Relaxed structures: P6/mmm LaZn5(10-10) on Fm-3m Co2MnAl(110)

1 cell of LaZn5(10-10) on 1 of Co2MnAl(110), with [0001] along [1-10]; the film is strained by +4.4% and −4.6% in the plane and +0.7% along its normal. The learned potential PET-MAD placed the film on the substrate, for up to three pairs of terminations. DFT then relaxed up to 6 Å on each side of the interface, with the rest of the substrate held and the rest of the film rigid, and the same atoms of each slab alone.

The interface (6 Al, 12 Co, 3 La, 6 Mn and 15 Zn atoms), relaxed in r2SCAN+rVV10:
42
Lattice="3.992 0 0 0 5.6456 0 0 0 38.4" pbc="T T F"
Al 1.996 0 7.027
Co 0 1.411 7.027
Mn 1.996 2.823 7.027
Co 0 4.234 7.027
Mn 0 0 9.023
Co 1.996 1.411 9.023
Al 0 2.823 9.023
Co 1.996 4.234 9.023
Al 1.996 0 11.019
Co 0 1.411 11.019
Mn 1.996 2.823 11.019
Co 0 4.234 11.019
Mn 0 0 13.015
Co 1.996 1.401 13.014
Al 0 2.823 13.019
Co 1.996 4.245 13.015
Al 1.995 0 15.033
Co 3.991 1.401 15.023
Mn 1.995 2.823 14.986
Co 3.991 4.245 15.023
Co 1.995 1.511 17.003
Al 3.991 2.823 16.952
Co 1.995 4.135 17.004
Mn 3.99 0.001 17.105
Zn 1.994 0.001 18.803
La 1.997 2.822 19.877
Zn 3.99 5.639 20.118
Zn 1.994 -0.001 21.583
Zn 3.99 1.457 22.299
Zn 3.99 4.183 22.299
Zn 1.995 2.818 23.157
Zn 3.991 2.818 24.702
La 1.995 5.641 24.702
Zn 1.994 2.817 26.259
Zn 3.989 1.418 27.031
Zn 3.989 4.216 27.027
Zn 1.992 5.636 27.804
Zn 3.987 5.638 29.305
La 1.995 2.815 29.413
Zn 1.989 5.636 31.03
Zn 3.986 1.519 31.452
Zn 3.987 4.109 31.454

The strained slab of P6/mmm LaZn5(10-10) alone (3 La and 15 Zn atoms), relaxed in r2SCAN+rVV10:
18
Lattice="3.992 0 0 0 5.6456 0 0 0 25.92" pbc="T T F"
Zn 1.992 5.64 6.466
La 1.998 2.818 8.003
Zn 3.99 5.643 7.952
Zn 1.995 5.641 9.527
Zn 0 1.443 10.212
Zn 0 4.198 10.211
Zn 1.997 2.822 11.13
La 1.997 0 12.636
Zn 0.001 2.823 12.636
Zn 1.997 2.822 14.194
Zn 0 1.423 14.966
Zn 3.991 4.221 14.961
Zn 1.994 5.641 15.739
Zn 3.989 5.643 17.239
La 1.998 2.82 17.348
Zn 1.992 5.641 18.964
Zn 3.989 1.524 19.387
Zn 3.99 4.114 19.388

The interface (6 Al, 12 Co, 3 La, 6 Mn and 15 Zn atoms), relaxed in r2SCAN+rVV10:
42
Lattice="3.992 0 0 0 5.6456 0 0 0 38.4" pbc="T T F"
Al 1.996 0 7.181
Co 0 1.411 7.181
Mn 1.996 2.823 7.181
Co 0 4.234 7.181
Mn 0 0 9.177
Co 1.996 1.411 9.177
Al 0 2.823 9.177
Co 1.996 4.234 9.177
Al 1.996 0 11.173
Co 0 1.411 11.173
Mn 1.996 2.823 11.173
Co 0 4.234 11.173
Mn 0 0 13.166
Co 1.996 1.407 13.168
Al 0 2.823 13.174
Co 1.996 4.239 13.168
Al 1.995 0.001 15.165
Co 3.991 1.398 15.175
Mn 1.995 2.823 15.173
Co 3.991 4.248 15.175
Al 3.99 2.824 17.098
Mn 3.99 0.001 17.195
Co 1.994 1.402 17.208
Co 1.994 4.246 17.207
Zn 1.989 2.825 19.065
Zn 1.989 0.001 19.256
Zn 3.984 1.449 19.679
Zn 3.984 4.202 19.682
Zn 3.98 0.009 21.855
La 1.986 2.836 22.018
Zn 1.984 0.014 23.478
Zn 3.98 1.423 24.314
Zn 3.98 4.252 24.317
Zn 1.984 2.837 25.113
La 1.986 0.015 26.638
Zn 3.978 2.836 26.623
Zn 1.981 2.834 28.132
Zn 3.977 1.473 28.985
Zn 3.977 4.195 28.984
Zn 1.978 0.006 29.751
Zn 3.973 0.01 31.237
La 1.985 2.828 31.244

The strained slab of P6/mmm LaZn5(10-10) alone (3 La and 15 Zn atoms), relaxed in r2SCAN+rVV10:
18
Lattice="3.992 0 0 0 5.6456 0 0 0 25.6" pbc="T T F"
Zn 1.979 2.844 6.617
Zn 3.975 1.507 7.404
Zn 3.975 4.182 7.404
Zn 1.979 0.022 7.697
Zn 3.975 0.023 9.576
La 1.979 2.846 9.717
Zn 1.98 0.023 11.161
Zn 3.975 1.432 12.004
Zn 3.976 4.262 12.006
Zn 1.979 2.846 12.803
La 1.982 0.024 14.328
Zn 3.974 2.846 14.313
Zn 1.977 2.844 15.822
Zn 3.972 1.483 16.675
Zn 3.972 4.204 16.674
Zn 1.974 0.016 17.441
Zn 3.968 0.02 18.927
La 1.981 2.838 18.934

The interface (6 Al, 12 Co, 3 La, 6 Mn and 15 Zn atoms), relaxed in r2SCAN+rVV10:
42
Lattice="3.992 0 0 0 5.6456 0 0 0 38.4" pbc="T T F"
Al 1.996 0 6.916
Co 0 1.411 6.916
Mn 1.996 2.823 6.916
Co 0 4.234 6.916
Mn 0 0 8.912
Co 1.996 1.411 8.912
Al 0 2.823 8.912
Co 1.996 4.234 8.912
Al 1.996 0 10.908
Co 0 1.411 10.908
Mn 1.996 2.823 10.908
Co 0 4.234 10.908
Mn 0 0 12.907
Co 1.996 1.411 12.912
Al 0 2.823 12.888
Co 1.996 4.235 12.912
Al 1.996 0 14.882
Co 0 1.455 14.912
Mn 1.996 2.823 14.943
Co 0 4.191 14.912
Mn 0 0.001 16.704
Co 1.996 1.362 17.029
Al 0 2.823 17.013
Co 1.996 4.285 17.029
Zn 1.998 2.825 19.101
La 0.004 0.004 19.358
Zn 0.003 2.827 20.817
Zn 1.999 1.45 21.654
Zn 1.999 4.207 21.656
Zn 0.003 0.008 22.475
Zn 1.999 0.007 24.029
La 0.003 2.831 24.007
Zn 0.003 0.008 25.575
Zn 1.999 1.417 26.376
Zn 2 4.246 26.379
Zn 0.002 2.828 27.148
La 0.005 0.008 28.657
Zn 1.997 2.829 28.729
Zn 3.99 2.826 30.489
Zn 1.993 1.326 30.889
Zn 1.993 4.327 30.886
Zn 3.988 0.002 31.712

The strained slab of P6/mmm LaZn5(10-10) alone (3 La and 15 Zn atoms), relaxed in r2SCAN+rVV10:
18
Lattice="3.992 0 0 0 5.6456 0 0 0 25.6" pbc="T T F"
Zn 2.002 2.838 6.596
La 0.006 0.01 6.689
Zn 0.006 2.832 8.085
Zn 2.002 1.394 8.89
Zn 2.002 4.278 8.891
Zn 0.006 0.016 9.782
La 0.006 2.839 11.209
Zn 2.002 0.014 11.267
Zn 0.006 0.016 12.799
Zn 2.003 1.425 13.6
Zn 2.003 4.254 13.603
Zn 0.006 2.836 14.372
La 0.009 0.016 15.88
Zn 2.001 2.837 15.952
Zn 0.002 2.834 17.713
Zn 1.997 1.334 18.113
Zn 1.997 4.335 18.11
Zn 0 0.01 18.936
